Relaxed structures from a DFT study of the 180° domain wall on (21-30) in wurtzite Al0.833Ga0.167N

They can include metastable forms and reference structures, such as a clean host or a free molecule. Learned potentials proposed many of the starting structures, and made any amorphous part.

The alloy with the wall at one place (Al90Ga18N108), relaxed in r2SCAN+rVV10:
216
Lattice="10.0239 0 -0.0027 0 8.241 0.0001 -0.0075 2.9417 27.6065" pbc="T T T"
N 7.702 0.267 0.347
N 2.599 0.236 0.366
Ga 4.586 0.263 0.4
Al 9.618 0.252 0.371
N 0.148 1.992 0.719
Al 2.062 1.971 0.724
N 5.204 2.028 0.741
Al 7.115 1.985 0.721
Al 4.592 5.537 1.436
N 7.689 5.498 1.39
Al 9.604 5.546 1.389
N 2.689 5.586 1.429
N 0.163 7.298 1.718
Al 2.058 7.308 1.722
Ga 7.094 7.294 1.713
N 5.16 7.281 1.765
N 2.7 2.548 2.391
Al 4.589 2.594 2.411
N 7.685 2.59 2.408
Al 9.578 2.583 2.389
N 0.141 4.338 2.694
Al 7.075 4.35 2.727
Ga 2.074 4.349 2.752
N 5.179 4.351 2.764
N 2.671 7.894 3.424
Al 4.57 7.898 3.445
Al 9.602 7.901 3.417
N 7.71 7.906 3.459
N 0.176 1.421 3.749
Al 2.076 1.41 3.766
N 5.184 1.415 3.771
Al 7.087 1.414 3.763
N 7.64 4.976 4.413
Ga 9.585 4.956 4.435
N 2.687 4.964 4.492
Al 4.58 4.955 4.455
Al 2.087 6.726 4.791
N 5.177 6.72 4.792
Al 7.078 6.729 4.786
N 0.192 6.759 4.784
Al 9.605 1.987 5.448
N 2.673 1.996 5.461
Al 4.572 1.994 5.465
N 7.706 1.966 5.455
N 0.201 3.727 5.786
Al 2.097 3.764 5.816
N 5.114 3.764 5.813
Ga 7.062 3.762 5.805
N 2.688 7.313 6.486
Al 4.583 7.308 6.487
N 7.687 7.296 6.483
Al 9.594 7.316 6.471
N 0.173 0.83 6.822
Al 2.078 0.827 6.824
N 5.188 0.829 6.823
Al 7.092 0.82 6.82
N 2.673 4.358 7.517
Al 4.571 4.36 7.518
N 7.648 4.376 7.546
Ga 9.597 4.355 7.502
Al 2.098 6.131 7.838
N 5.166 6.128 7.845
Al 7.065 6.136 7.835
N 0.209 6.155 7.801
N 2.686 1.417 8.515
Al 4.584 1.417 8.518
N 7.689 1.418 8.509
Al 9.597 1.417 8.512
N 0.193 3.153 8.89
Al 2.087 3.177 8.867
N 5.178 3.18 8.867
Al 7.078 3.169 8.868
N 2.672 6.719 9.543
Al 4.573 6.722 9.543
N 7.648 6.746 9.515
Ga 9.599 6.719 9.537
N 0.194 8.522 9.88
Al 2.087 8.487 9.873
N 5.176 8.486 9.879
Al 7.076 8.499 9.866
N 7.705 3.721 10.556
N 2.679 3.765 10.56
Al 4.571 3.762 10.56
Al 9.604 3.757 10.558
N 0.187 5.503 10.924
Al 2.087 5.53 10.896
N 5.118 5.534 10.906
Ga 7.067 5.52 10.896
N 7.711 9.097 11.54
N 2.68 9.073 11.572
Al 4.571 9.069 11.578
Al 9.605 9.067 11.572
N 0.199 2.569 11.885
Al 2.086 2.59 11.919
N 5.18 2.586 11.914
Al 7.074 2.586 11.926
N 2.673 6.129 12.598
Al 4.556 6.133 12.614
N 7.728 6.087 12.635
Al 9.608 6.135 12.599
N 0.161 7.886 12.904
Al 2.089 7.884 12.9
N 5.117 7.887 12.913
Ga 7.11 7.88 12.899
N 2.674 3.199 13.589
Al 4.591 3.209 13.592
N 7.619 3.182 13.613
Ga 9.611 3.204 13.586
Al 2.103 4.936 13.932
N 5.166 4.947 13.934
N 0.201 4.968 13.912
Al 7.079 4.925 13.951
Al 0.257 8.493 14.69
N 2.17 8.489 14.687
Al 5.255 8.502 14.688
N 7.161 8.495 14.734
Al 2.759 1.982 15.029
N 4.676 1.993 15.032
Al 7.761 1.977 15.052
N 9.672 1.96 15.068
N 2.239 5.543 15.711
Al 5.251 5.548 15.721
N 7.182 5.547 15.729
Ga 0.25 5.55 15.75
Al 2.772 7.306 16.015
N 4.65 7.296 15.982
Al 7.782 7.296 16.02
N 9.668 7.345 16.039
Al 0.264 2.587 16.719
N 2.158 2.603 16.701
Al 5.273 2.602 16.698
N 7.167 2.599 16.72
Al 2.779 4.356 17.045
N 4.673 4.354 17.046
N 9.658 4.323 17.091
Al 7.764 4.354 17.05
Al 0.273 7.908 17.735
N 2.173 7.9 17.718
Ga 5.271 7.903 17.723
N 7.216 7.921 17.707
Al 2.755 9.667 18.063
N 4.651 9.709 18.07
Al 7.787 9.673 18.075
N 9.689 9.661 18.078
N 2.169 4.936 18.742
Al 5.263 4.93 18.747
Al 0.273 4.931 18.763
N 7.158 4.905 18.751
Al 2.742 6.71 19.08
N 4.638 6.67 19.073
Ga 7.804 6.704 19.089
N 9.758 6.707 19.084
N 7.178 10.242 19.773
Al 0.259 10.25 19.771
N 2.155 10.253 19.754
Al 5.272 10.261 19.758
Al 2.764 3.768 20.103
N 4.669 3.772 20.112
Al 7.775 3.764 20.116
N 9.678 3.769 20.113
Al 0.271 7.302 20.797
N 2.171 7.302 20.789
Ga 5.268 7.298 20.792
N 7.217 7.316 20.831
Al 2.745 9.076 21.107
N 4.636 9.101 21.088
Al 7.8 9.077 21.124
N 9.696 9.067 21.118
Al 0.259 4.358 21.806
N 2.159 4.359 21.792
Al 5.27 4.359 21.803
N 7.176 4.36 21.808
Al 2.756 6.115 22.141
N 9.687 6.12 22.142
N 4.653 6.094 22.184
Al 7.789 6.115 22.159
Al 0.249 9.662 22.823
N 2.145 9.692 22.783
Ga 5.288 9.67 22.819
N 7.243 9.663 22.826
Al 2.755 3.195 23.154
N 4.654 3.227 23.175
Al 7.789 3.193 23.165
N 9.686 3.19 23.163
Al 0.251 6.703 23.845
N 2.143 6.661 23.837
Al 5.285 6.689 23.852
N 7.187 6.706 23.85
N 4.698 8.433 24.177
Ga 2.757 8.472 24.162
Al 7.8 8.467 24.175
N 9.697 8.471 24.173
Al 0.262 3.773 24.864
N 2.154 3.776 24.851
Al 5.273 3.784 24.866
N 7.171 3.773 24.858
Al 2.77 5.522 25.205
N 4.67 5.537 25.221
Al 7.782 5.528 25.209
N 9.672 5.527 25.2
Al 0.244 9.075 25.884
N 2.123 9.105 25.882
Ga 5.3 9.074 25.904
N 7.242 9.071 25.88
Al 2.73 10.838 26.187
Al 7.787 10.834 26.18
N 9.701 10.833 26.19
N 4.644 10.851 26.167
Al 0.237 6.145 26.879
N 2.15 6.095 26.873
Al 5.281 6.149 26.888
N 7.197 6.135 26.879
Ga 2.736 7.873 27.217
Al 7.782 7.864 27.211
N 9.696 7.884 27.212
N 4.722 7.867 27.276

The alloy with the wall at one place (Al90Ga18N108), relaxed in r2SCAN+rVV10:
216
Lattice="10.0239 0 0.0033 0 8.241 0.0001 0.0089 2.9419 27.6068" pbc="T T T"
N 2.676 0.239 0.374
Al 4.589 0.256 0.359
N 7.706 0.264 0.413
Al 9.612 0.257 0.389
Al 2.098 1.972 0.727
N 5.176 1.986 0.71
Al 7.095 1.987 0.721
N 0.189 1.968 0.761
N 2.672 5.548 1.406
Al 4.601 5.545 1.401
N 7.619 5.544 1.402
Ga 9.61 5.554 1.44
N 0.196 7.345 1.73
Al 2.077 7.298 1.699
N 5.2 7.297 1.66
Al 7.083 7.305 1.703
N 2.692 2.595 2.398
Al 4.584 2.6 2.378
N 7.697 2.608 2.389
Al 9.592 2.591 2.41
Al 2.093 4.356 2.731
N 5.179 4.354 2.732
Al 7.076 4.355 2.732
N 0.203 4.324 2.775
N 2.617 7.897 3.413
Ga 4.567 7.907 3.398
N 7.707 7.924 3.381
Al 9.604 7.906 3.429
N 5.206 1.464 3.749
N 0.169 1.426 3.769
Al 2.069 1.427 3.753
Al 7.104 1.431 3.752
N 2.673 4.946 4.436
Al 4.571 4.925 4.427
N 7.713 4.897 4.424
Al 9.605 4.936 4.453
N 0.155 6.708 4.775
Al 2.059 6.706 4.766
N 5.164 6.67 4.752
Ga 7.106 6.71 4.771
N 2.681 2.007 5.443
Al 4.586 2.018 5.437
N 7.7 2.007 5.451
Al 9.597 2.012 5.462
N 0.182 3.769 5.806
Al 2.082 3.769 5.792
N 5.186 3.773 5.79
Al 7.093 3.763 5.795
N 2.612 7.305 6.47
Ga 4.568 7.299 6.477
N 7.713 7.314 6.517
Al 9.608 7.302 6.485
N 0.161 0.833 6.814
Al 2.057 0.837 6.789
Al 7.112 0.835 6.809
N 5.221 0.854 6.762
N 2.682 4.361 7.484
Al 4.587 4.359 7.483
N 7.699 4.359 7.483
Al 9.599 4.359 7.498
N 0.171 6.121 7.84
Al 2.069 6.115 7.828
Al 7.102 6.118 7.84
N 5.205 6.095 7.856
N 2.642 1.447 8.466
Ga 4.591 1.425 8.502
N 7.687 1.427 8.51
Al 9.587 1.426 8.512
Al 2.069 3.197 8.841
Al 7.102 3.193 8.846
N 0.17 3.187 8.853
N 5.205 3.231 8.854
N 2.696 6.669 9.518
Al 4.596 6.692 9.532
N 7.692 6.699 9.536
Al 9.585 6.702 9.536
N 5.221 8.43 9.848
Ga 2.048 8.47 9.846
N 0.099 8.476 9.873
Al 7.114 8.47 9.859
N 2.682 3.771 10.538
Al 4.581 3.786 10.543
N 7.709 3.78 10.538
Al 9.6 3.773 10.558
N 0.181 5.535 10.89
Al 2.074 5.523 10.885
N 5.194 5.531 10.901
Al 7.09 5.528 10.897
N 2.667 9.109 11.563
Ga 4.597 9.066 11.572
N 7.685 9.07 11.567
Al 9.573 9.083 11.587
N 5.209 2.615 11.841
N 0.161 2.589 11.885
Al 2.081 2.603 11.876
Al 7.117 2.59 11.859
N 2.684 6.096 12.554
Al 4.6 6.145 12.572
N 7.686 6.134 12.566
Al 9.6 6.151 12.566
N 0.103 7.895 12.917
Ga 2.09 7.868 12.899
N 5.194 7.858 12.941
Al 7.11 7.87 12.898
N 7.248 3.208 13.627
Al 0.273 3.201 13.67
N 2.194 3.182 13.666
Ga 5.269 3.197 13.685
Al 2.77 4.912 14.017
Al 7.799 4.93 14.01
N 9.715 4.934 14.005
N 4.68 4.971 14.038
Al 0.255 8.488 14.698
N 2.162 8.517 14.716
Al 5.295 8.478 14.71
N 7.207 8.452 14.684
Al 2.778 2.006 15.011
N 4.669 1.969 15.047
Ga 7.816 2 15.006
N 9.755 2.012 15.019
Al 0.271 5.53 15.681
N 2.159 5.497 15.69
Al 5.31 5.531 15.702
N 7.203 5.527 15.691
Ga 2.807 7.291 16.037
N 4.749 7.291 16.046
Al 7.791 7.294 16.023
N 9.681 7.283 15.996
Al 0.293 2.606 16.716
N 2.193 2.593 16.724
Al 5.281 2.595 16.728
N 7.174 2.61 16.741
Al 2.785 4.353 17.058
N 4.684 4.36 17.052
Al 7.799 4.355 17.052
N 9.703 4.36 17.052
Ga 0.289 7.899 17.725
Al 5.295 7.897 17.747
N 7.19 7.921 17.702
N 2.233 7.903 17.785
Al 2.796 9.67 18.085
N 4.693 9.659 18.083
Al 7.787 9.669 18.073
N 9.686 9.705 18.077
Al 0.291 4.926 18.744
N 7.175 4.901 18.741
N 2.195 4.946 18.755
Al 5.281 4.938 18.752
Al 2.809 6.702 19.107
N 4.71 6.707 19.097
Ga 7.784 6.709 19.096
N 9.723 6.667 19.086
N 2.183 10.248 19.78
Al 5.292 10.249 19.776
N 7.19 10.245 19.77
Al 0.28 10.259 19.766
Al 2.783 3.77 20.118
N 4.683 3.768 20.113
Al 7.796 3.762 20.107
N 9.704 3.775 20.116
Ga 0.299 7.299 20.801
N 2.251 7.302 20.806
Al 5.281 7.301 20.802
N 7.177 7.316 20.838
Al 2.809 9.074 21.128
N 4.702 9.072 21.129
Al 7.777 9.077 21.127
N 9.671 9.095 21.101
Al 0.276 4.36 21.809
N 2.181 4.36 21.812
Al 5.291 4.358 21.804
N 7.193 4.36 21.793
Al 2.796 6.116 22.163
N 4.691 6.116 22.154
Al 7.787 6.115 22.153
N 9.687 6.102 22.188
Ga 0.296 9.665 22.831
N 2.25 9.658 22.832
Al 5.279 9.661 22.832
N 7.18 9.691 22.807
Al 2.797 3.191 23.166
N 4.692 3.189 23.161
Al 7.788 3.197 23.154
N 9.686 3.221 23.183
Al 5.282 6.706 23.848
N 7.173 6.666 23.841
Al 0.292 6.698 23.854
N 2.193 6.704 23.856
Al 2.798 8.467 24.191
N 4.697 8.471 24.187
Ga 7.798 8.467 24.182
N 9.747 8.45 24.227
N 7.169 3.798 24.831
Al 0.293 3.769 24.87
N 2.188 3.775 24.862
Al 5.28 3.77 24.862
Al 2.799 5.529 25.216
N 4.688 5.529 25.206
Al 7.79 5.532 25.21
N 9.681 5.511 25.177
N 7.149 9.042 25.919
Al 0.311 9.082 25.902
N 2.199 9.06 25.893
Al 5.273 9.071 25.895
Al 2.774 10.823 26.192
N 4.694 10.826 26.185
Ga 7.778 10.826 26.187
N 9.778 10.833 26.217
Ga 0.262 6.149 26.883
N 2.251 6.131 26.9
Al 5.283 6.148 26.879
N 7.204 6.136 26.883
Al 2.794 7.875 27.229
N 4.702 7.881 27.226
Al 7.772 7.871 27.234
N 9.679 7.92 27.203

The alloy with the wall at one place (Al90Ga18N108), relaxed in r2SCAN+rVV10:
216
Lattice="10.0239 0 0 0 8.241 0 0.018 2.9423 27.6067" pbc="T T T"
N 2.677 0.24 0.374
Al 4.59 0.257 0.359
N 7.708 0.265 0.413
Al 9.613 0.257 0.386
Al 2.099 1.973 0.727
N 5.177 1.986 0.71
Al 7.096 1.987 0.721
N 0.19 1.968 0.761
N 2.674 5.548 1.407
Al 4.603 5.545 1.401
N 7.621 5.544 1.403
Ga 9.612 5.554 1.437
N 0.198 7.345 1.73
Al 2.079 7.298 1.7
N 5.201 7.297 1.66
Al 7.084 7.305 1.703
N 2.694 2.595 2.399
Al 4.585 2.6 2.378
N 7.699 2.609 2.389
Al 9.594 2.591 2.407
Al 2.095 4.356 2.732
N 5.181 4.354 2.732
Al 7.078 4.355 2.733
N 0.205 4.324 2.776
N 2.619 7.897 3.413
Ga 4.569 7.907 3.399
N 7.709 7.925 3.38
Al 9.607 7.906 3.426
N 5.208 1.464 3.75
N 0.171 1.426 3.769
Al 2.071 1.427 3.753
Al 7.106 1.431 3.752
N 2.676 4.945 4.437
Al 4.574 4.925 4.429
N 7.715 4.897 4.425
Al 9.608 4.936 4.451
N 0.158 6.708 4.774
Al 2.062 6.706 4.766
N 5.166 6.67 4.752
Ga 7.109 6.71 4.771
N 2.684 2.007 5.444
Al 4.588 2.019 5.438
N 7.703 2.008 5.45
Al 9.6 2.012 5.459
N 0.184 3.769 5.807
Al 2.085 3.769 5.795
N 5.188 3.774 5.792
Al 7.096 3.764 5.796
N 2.615 7.304 6.471
Ga 4.571 7.299 6.477
N 7.716 7.314 6.516
Al 9.611 7.302 6.481
N 0.165 0.832 6.811
Al 2.06 0.836 6.79
Al 7.115 0.835 6.808
N 5.225 0.854 6.761
N 2.685 4.361 7.488
Al 4.591 4.36 7.487
N 7.702 4.36 7.487
Al 9.603 4.359 7.497
N 0.174 6.122 7.838
Al 2.071 6.115 7.827
Al 7.104 6.12 7.837
N 5.208 6.097 7.857
N 2.646 1.443 8.468
Ga 4.593 1.428 8.497
N 7.692 1.426 8.508
Al 9.591 1.425 8.505
Al 2.072 3.192 8.844
Al 7.105 3.189 8.846
N 0.173 3.183 8.855
N 5.208 3.23 8.859
N 2.703 6.672 9.52
Al 4.597 6.692 9.539
N 7.699 6.706 9.533
Al 9.586 6.701 9.534
N 5.233 8.429 9.841
N 0.111 8.473 9.865
Ga 2.055 8.468 9.858
Al 7.12 8.473 9.865
N 2.687 3.766 10.544
Al 4.58 3.796 10.549
N 7.714 3.777 10.54
Al 9.599 3.778 10.557
N 0.164 5.527 10.86
Al 2.084 5.512 10.854
N 5.183 5.531 10.879
Al 7.109 5.521 10.859
Ga 4.634 9.095 11.537
N 7.688 9.088 11.547
N 2.659 9.115 11.555
Al 9.603 9.103 11.552
N 5.22 2.63 11.848
N 0.169 2.596 11.891
Al 2.086 2.596 11.888
Al 7.123 2.59 11.869
Al 0.254 6.134 12.647
N 2.164 6.076 12.644
N 7.213 6.122 12.643
Al 5.297 6.133 12.658
Ga 2.754 7.848 13.006
N 4.733 7.856 13.02
Al 7.784 7.86 12.976
N 9.705 7.874 12.98
N 7.253 3.214 13.636
Al 0.272 3.197 13.678
N 2.199 3.186 13.676
Ga 5.268 3.199 13.696
Al 2.779 4.933 13.987
N 9.699 4.947 13.986
N 4.665 4.997 14.009
Al 7.814 4.953 13.979
N 7.19 8.446 14.654
Al 0.267 8.476 14.656
N 2.146 8.514 14.698
Al 5.306 8.476 14.679
Al 2.773 2.012 15.019
Ga 7.813 2.004 15.01
N 9.757 2.003 15.016
N 4.669 1.969 15.05
Al 0.268 5.53 15.687
N 2.163 5.493 15.688
Al 5.304 5.535 15.704
N 7.204 5.525 15.686
Ga 2.803 7.29 16.044
N 4.751 7.299 16.043
Al 7.785 7.293 16.024
N 9.682 7.288 15.987
Al 0.291 2.6 16.715
N 2.19 2.59 16.729
Al 5.279 2.593 16.729
N 7.172 2.607 16.742
N 4.682 4.359 17.048
Al 7.795 4.356 17.046
N 9.701 4.356 17.046
Al 2.782 4.353 17.056
Ga 0.285 7.9 17.719
Al 5.292 7.899 17.744
N 7.188 7.923 17.699
N 2.23 7.904 17.787
Al 2.795 9.67 18.089
N 4.691 9.66 18.086
Al 7.787 9.669 18.076
N 9.684 9.704 18.076
Al 0.289 4.925 18.743
N 7.173 4.9 18.739
N 2.193 4.945 18.755
Al 5.28 4.938 18.75
Al 2.807 6.701 19.107
N 4.709 6.708 19.095
Ga 7.783 6.708 19.094
N 9.722 6.667 19.08
N 2.182 10.248 19.783
Al 5.291 10.25 19.777
N 7.189 10.245 19.771
Al 0.279 10.259 19.767
Al 2.781 3.77 20.118
N 4.682 3.769 20.112
Al 7.795 3.762 20.106
N 9.703 3.775 20.112
Ga 0.297 7.298 20.799
N 2.25 7.302 20.806
Al 5.28 7.301 20.801
N 7.176 7.315 20.836
Al 2.808 9.074 21.129
N 4.701 9.071 21.129
Al 7.776 9.076 21.128
N 9.67 9.095 21.098
Al 0.276 4.36 21.809
N 2.18 4.36 21.812
Al 5.29 4.358 21.804
N 7.192 4.36 21.792
Al 2.795 6.116 22.163
N 4.69 6.116 22.153
Al 7.787 6.115 22.152
N 9.687 6.102 22.184
Ga 0.296 9.665 22.831
N 2.249 9.658 22.833
Al 5.279 9.661 22.833
N 7.18 9.69 22.807
Al 2.797 3.191 23.166
N 4.692 3.189 23.161
Al 7.788 3.197 23.154
N 9.686 3.221 23.18
Al 5.282 6.706 23.848
N 7.173 6.666 23.841
Al 0.292 6.698 23.854
N 2.193 6.704 23.856
N 9.747 8.45 24.224
Al 2.798 8.467 24.191
N 4.697 8.471 24.187
Ga 7.798 8.467 24.182
N 7.17 3.798 24.831
Al 0.293 3.769 24.87
N 2.189 3.775 24.862
Al 5.28 3.77 24.862
Al 2.8 5.529 25.216
N 4.689 5.529 25.206
Al 7.79 5.532 25.21
N 9.682 5.511 25.174
N 7.15 9.042 25.92
Al 0.312 9.082 25.902
N 2.2 9.06 25.894
Al 5.274 9.071 25.895
Al 2.774 10.824 26.193
N 4.695 10.826 26.185
Ga 7.778 10.826 26.187
N 9.779 10.833 26.214
Ga 0.263 6.149 26.882
N 2.252 6.131 26.9
Al 5.284 6.149 26.879
N 7.205 6.136 26.883
Al 2.795 7.875 27.23
N 4.704 7.881 27.227
Al 7.773 7.871 27.234
N 9.68 7.92 27.2

The alloy with the wall at one place (Al90Ga18N108), relaxed in r2SCAN+rVV10:
216
Lattice="10.0239 0 0 0 8.241 0 0.018 2.9423 27.6067" pbc="T T T"
N 2.681 0.239 0.376
Al 4.593 0.256 0.361
N 7.711 0.264 0.415
Al 9.617 0.256 0.388
Al 2.103 1.972 0.728
N 5.181 1.985 0.712
Al 7.099 1.987 0.722
N 0.193 1.968 0.762
N 2.677 5.547 1.408
Al 4.606 5.545 1.403
N 7.624 5.543 1.404
Ga 9.615 5.554 1.438
N 0.201 7.344 1.732
Al 2.082 7.298 1.702
N 5.204 7.297 1.662
Al 7.088 7.304 1.705
N 2.697 2.594 2.4
Al 4.589 2.599 2.379
N 7.702 2.608 2.39
Al 9.597 2.591 2.408
Al 2.098 4.356 2.733
N 5.184 4.354 2.734
Al 7.082 4.355 2.734
N 0.208 4.324 2.777
N 2.623 7.897 3.415
Ga 4.572 7.906 3.401
N 7.712 7.924 3.382
Al 9.61 7.906 3.427
N 0.175 1.426 3.77
Al 2.074 1.426 3.754
Al 7.109 1.431 3.753
N 5.211 1.463 3.751
N 2.679 4.945 4.439
Al 4.577 4.925 4.43
N 7.718 4.896 4.426
Al 9.611 4.936 4.452
N 0.161 6.708 4.776
Al 2.065 6.705 4.768
N 5.169 6.669 4.754
Ga 7.112 6.71 4.773
N 2.687 2.006 5.445
Al 4.591 2.018 5.438
N 7.706 2.007 5.451
Al 9.603 2.012 5.459
N 0.188 3.768 5.808
Al 2.089 3.769 5.796
N 5.191 3.773 5.793
Al 7.099 3.763 5.797
N 2.618 7.303 6.473
Ga 4.574 7.298 6.479
N 7.719 7.313 6.519
Al 9.614 7.301 6.484
N 0.167 0.833 6.813
Al 2.063 0.835 6.79
Al 7.118 0.835 6.809
N 5.228 0.853 6.762
N 2.688 4.36 7.489
Al 4.593 4.359 7.487
N 7.705 4.359 7.486
Al 9.606 4.359 7.495
N 0.177 6.12 7.843
Al 2.076 6.114 7.832
Al 7.108 6.118 7.842
N 5.211 6.095 7.86
N 2.648 1.445 8.465
Ga 4.596 1.425 8.5
N 7.694 1.428 8.509
Al 9.593 1.426 8.506
Al 2.078 3.195 8.848
Al 7.109 3.192 8.85
N 0.177 3.185 8.853
N 5.212 3.228 8.859
N 2.702 6.668 9.525
Al 4.603 6.691 9.538
N 7.699 6.703 9.539
Al 9.593 6.701 9.537
N 5.228 8.434 9.847
Ga 2.055 8.472 9.847
N 0.107 8.478 9.868
Al 7.12 8.476 9.86
N 2.685 3.76 10.549
Al 4.591 3.785 10.545
N 7.711 3.777 10.54
Al 9.607 3.776 10.547
N 0.185 5.537 10.896
Al 2.085 5.518 10.887
N 5.195 5.533 10.905
Al 7.097 5.529 10.891
N 2.671 9.11 11.564
Ga 4.605 9.063 11.568
N 7.688 9.076 11.566
Al 9.581 9.074 11.577
N 0.173 2.591 11.901
Al 2.064 2.604 11.915
N 5.236 2.621 11.875
Al 7.118 2.602 11.897
N 2.709 6.07 12.586
Al 4.598 6.121 12.604
N 7.702 6.123 12.584
Al 9.589 6.13 12.596
N 0.104 7.888 12.909
Ga 2.097 7.864 12.893
N 5.193 7.854 12.934
Al 7.114 7.875 12.889
N 2.627 3.181 13.604
Ga 4.619 3.21 13.595
N 7.712 3.232 13.554
Al 9.623 3.217 13.583
Al 2.079 4.921 13.931
Al 7.122 4.95 13.93
N 0.167 4.954 13.925
N 5.209 4.983 13.953
N 7.202 8.445 14.678
Al 0.255 8.498 14.686
N 2.159 8.506 14.712
Al 5.294 8.478 14.703
Al 2.765 1.98 15.048
Ga 7.774 1.983 15.038
N 9.76 2.008 15.022
N 4.68 1.95 15.072
Al 0.256 5.542 15.716
N 2.175 5.5 15.718
Al 5.307 5.539 15.743
N 7.227 5.537 15.724
Ga 2.81 7.283 16.034
N 4.747 7.293 16.045
Al 7.8 7.292 16.022
N 9.683 7.293 15.99
Al 0.292 2.607 16.704
N 2.188 2.594 16.732
Al 5.281 2.595 16.726
N 7.169 2.617 16.75
Al 2.788 4.353 17.056
N 4.682 4.355 17.055
Al 7.806 4.36 17.052
N 9.702 4.356 17.052
Ga 0.293 7.906 17.725
Al 5.296 7.902 17.747
N 7.192 7.927 17.7
N 2.236 7.905 17.785
Al 2.798 9.669 18.092
N 4.694 9.662 18.088
Al 7.79 9.67 18.08
N 9.687 9.71 18.073
Al 0.296 4.926 18.748
N 7.177 4.9 18.745
N 2.198 4.944 18.758
Al 5.285 4.937 18.757
Al 2.811 6.702 19.106
N 4.713 6.707 19.096
Ga 7.785 6.71 19.094
N 9.726 6.668 19.08
N 2.185 10.248 19.785
Al 5.294 10.25 19.779
N 7.192 10.247 19.773
Al 0.282 10.261 19.767
Al 2.785 3.77 20.121
N 4.686 3.768 20.116
Al 7.799 3.763 20.111
N 9.707 3.776 20.115
Ga 0.301 7.299 20.8
N 2.254 7.302 20.806
Al 5.284 7.301 20.802
N 7.18 7.316 20.838
Al 2.812 9.074 21.13
N 4.705 9.071 21.131
Al 7.78 9.077 21.129
N 9.674 9.095 21.098
Al 0.28 4.361 21.812
N 2.184 4.36 21.815
Al 5.294 4.358 21.807
N 7.196 4.36 21.796
Al 2.799 6.116 22.164
N 4.694 6.116 22.154
Al 7.791 6.115 22.154
N 9.69 6.102 22.185
Ga 0.299 9.665 22.832
N 2.253 9.658 22.834
Al 5.282 9.66 22.834
N 7.183 9.691 22.809
Al 2.8 3.191 23.168
N 4.695 3.188 23.163
Al 7.792 3.196 23.156
N 9.69 3.221 23.181
Al 5.285 6.706 23.849
N 7.176 6.666 23.842
Al 0.296 6.698 23.855
N 2.197 6.704 23.857
Al 2.802 8.466 24.193
N 4.7 8.471 24.189
Ga 7.801 8.467 24.184
N 9.751 8.45 24.226
N 7.173 3.798 24.833
Al 0.297 3.769 24.872
N 2.192 3.775 24.864
Al 5.284 3.77 24.864
Al 2.803 5.529 25.217
N 4.692 5.529 25.207
Al 7.793 5.532 25.211
N 9.685 5.511 25.175
N 7.153 9.042 25.921
Al 0.316 9.082 25.904
N 2.203 9.06 25.895
Al 5.277 9.07 25.896
Al 2.778 10.823 26.195
N 4.698 10.826 26.187
Ga 7.782 10.826 26.189
N 9.782 10.833 26.215
Ga 0.267 6.149 26.884
N 2.255 6.131 26.901
Al 5.287 6.148 26.88
N 7.209 6.136 26.885
Al 2.799 7.874 27.231
N 4.707 7.881 27.228
Al 7.777 7.871 27.235
N 9.684 7.92 27.201
